Relaxed structures from a DFT study of the Al adatom on Al-terminated fluorite AuAl2(111)

They can include metastable forms and reference structures, such as a clean host or a free molecule. Learned potentials proposed many of the starting structures, and made any amorphous part.

The clean face (6 Al and 3 Au atoms), relaxed in r2SCAN with the first 3 atoms held:
9
Lattice="4.2512 0 0 2.1256 3.6816 0 0 0 24" pbc="T T F"
Al 0 0 6.5
Au 4.251 2.454 7.368
Al 2.126 1.227 8.236
Al 4.251 2.454 9.956
Au 2.126 1.227 10.842
Al 0 0 11.691
Al 2.126 1.227 13.465
Au 0 0 14.291
Al 4.251 2.454 14.965

A slab (54 Al and 27 Au atoms), relaxed in r2SCAN with the first 27 atoms held:
81
Lattice="6.3768 -11.0449 0 6.3768 11.0449 0 0 0 24" pbc="T T F"
Al 4.251 -7.363 6.5
Al 2.126 -3.682 6.5
Al 6.377 -3.682 6.5
Al 0 0 6.5
Al 4.251 0 6.5
Al 8.502 0 6.5
Al 2.126 3.682 6.5
Al 6.377 3.682 6.5
Al 4.251 7.363 6.5
Au 6.377 -8.591 7.368
Au 4.251 -4.909 7.368
Au 8.502 -4.909 7.368
Au 2.126 -1.227 7.368
Au 6.377 -1.227 7.368
Au 10.628 -1.227 7.368
Au 4.251 2.454 7.368
Au 8.502 2.454 7.368
Au 6.377 6.136 7.368
Al 6.377 -6.136 8.236
Al 4.251 -2.454 8.236
Al 8.502 -2.454 8.236
Al 2.126 1.227 8.236
Al 6.377 1.227 8.236
Al 10.628 1.227 8.236
Al 4.251 4.909 8.236
Al 8.502 4.909 8.236
Al 6.377 8.591 8.236
Al 6.377 -8.591 9.946
Al 4.251 -4.909 9.946
Al 8.502 -4.909 9.946
Al 2.126 -1.227 9.946
Al 6.377 -1.227 9.946
Al 10.628 -1.227 9.946
Al 4.251 2.454 9.946
Al 8.502 2.454 9.946
Al 6.377 6.136 9.946
Au 6.377 -6.136 10.841
Au 4.251 -2.454 10.841
Au 8.502 -2.454 10.841
Au 2.126 1.227 10.841
Au 6.377 1.227 10.841
Au 10.628 1.227 10.841
Au 4.251 4.909 10.841
Au 8.502 4.909 10.841
Au 6.377 8.591 10.841
Al 4.251 -7.363 11.695
Al 2.126 -3.682 11.695
Al 6.377 -3.682 11.695
Al 0 0 11.695
Al 4.251 0 11.695
Al 8.502 0 11.695
Al 2.126 3.682 11.695
Al 6.377 3.682 11.695
Al 4.251 7.363 11.695
Al 6.377 -6.136 13.47
Al 4.251 -2.454 13.47
Al 8.502 -2.454 13.47
Al 2.126 1.227 13.47
Al 6.377 1.227 13.47
Al 10.628 1.227 13.47
Al 4.251 4.909 13.47
Al 8.502 4.909 13.47
Al 6.377 8.591 13.47
Au 4.251 -7.363 14.288
Au 2.126 -3.682 14.288
Au 6.377 -3.682 14.288
Au 0 0 14.288
Au 4.251 0 14.288
Au 8.502 0 14.288
Au 2.126 3.682 14.288
Au 6.377 3.682 14.288
Au 4.251 7.363 14.288
Al 6.377 -8.591 14.96
Al 4.251 -4.909 14.96
Al 8.502 -4.909 14.96
Al 2.126 -1.227 14.96
Al 6.377 -1.227 14.96
Al 10.628 -1.227 14.96
Al 4.251 2.454 14.96
Al 8.502 2.454 14.96
Al 6.377 6.136 14.96

A slab (55 Al and 27 Au atoms), relaxed in r2SCAN with the first 27 atoms held:
82
Lattice="6.3768 -11.0449 0 6.3768 11.0449 0 0 0 24" pbc="T T F"
Al 4.251 -7.363 6.5
Al 2.126 -3.682 6.5
Al 6.377 -3.682 6.5
Al 0 0 6.5
Al 4.251 0 6.5
Al 8.502 0 6.5
Al 2.126 3.682 6.5
Al 6.377 3.682 6.5
Al 4.251 7.363 6.5
Au 6.377 -8.591 7.368
Au 4.251 -4.909 7.368
Au 8.502 -4.909 7.368
Au 2.126 -1.227 7.368
Au 6.377 -1.227 7.368
Au 10.628 -1.227 7.368
Au 4.251 2.454 7.368
Au 8.502 2.454 7.368
Au 6.377 6.136 7.368
Al 6.377 -6.136 8.236
Al 4.251 -2.454 8.236
Al 8.502 -2.454 8.236
Al 2.126 1.227 8.236
Al 6.377 1.227 8.236
Al 10.628 1.227 8.236
Al 4.251 4.909 8.236
Al 8.502 4.909 8.236
Al 6.377 8.591 8.236
Al 6.372 -8.587 9.931
Al 8.502 -4.914 9.943
Al 2.126 -1.234 9.931
Al 6.373 -1.225 9.943
Al 10.632 -1.225 9.943
Al 4.256 2.458 9.931
Al 4.255 -4.907 9.951
Al 8.502 2.45 9.951
Al 6.373 6.138 9.951
Au 8.503 -2.455 10.839
Au 2.126 1.227 10.783
Au 8.503 4.909 10.849
Au 6.382 -6.142 10.86
Au 4.249 -2.447 10.86
Au 6.369 1.225 10.86
Au 10.636 1.226 10.86
Au 4.246 4.903 10.86
Au 6.379 8.598 10.86
Al 4.252 -7.364 11.72
Al 2.126 -3.68 11.72
Al 6.375 -3.683 11.689
Al 0.011 0.007 11.71
Al 4.24 0.007 11.71
Al 8.502 0.002 11.689
Al 2.126 3.668 11.711
Al 6.376 3.681 11.719
Al 4.253 7.362 11.689
Al 2.126 1.227 13.274
Al 6.373 -6.16 13.483
Al 8.503 -2.455 13.457
Al 4.229 -2.447 13.483
Al 6.359 1.243 13.483
Al 10.646 1.243 13.483
Al 4.256 4.885 13.483
Al 8.503 4.91 13.479
Al 6.4 8.598 13.483
Au 6.372 -3.685 14.28
Au 0.039 0.022 14.34
Au 4.213 0.022 14.34
Au 8.503 0.006 14.28
Au 2.127 3.636 14.343
Au 6.391 3.69 14.33
Au 10.614 3.69 14.331
Au 8.503 7.348 14.331
Au 4.257 7.36 14.28
Al 8.503 -4.912 14.918
Al 6.375 -1.226 14.918
Al 10.63 -1.226 14.918
Al 4.253 -4.907 14.989
Al 8.502 2.453 14.988
Al 6.376 6.138 14.989
Al 6.308 -8.55 15.086
Al 2.126 -1.306 15.087
Al 4.321 2.494 15.086
Al 2.125 1.23 15.97
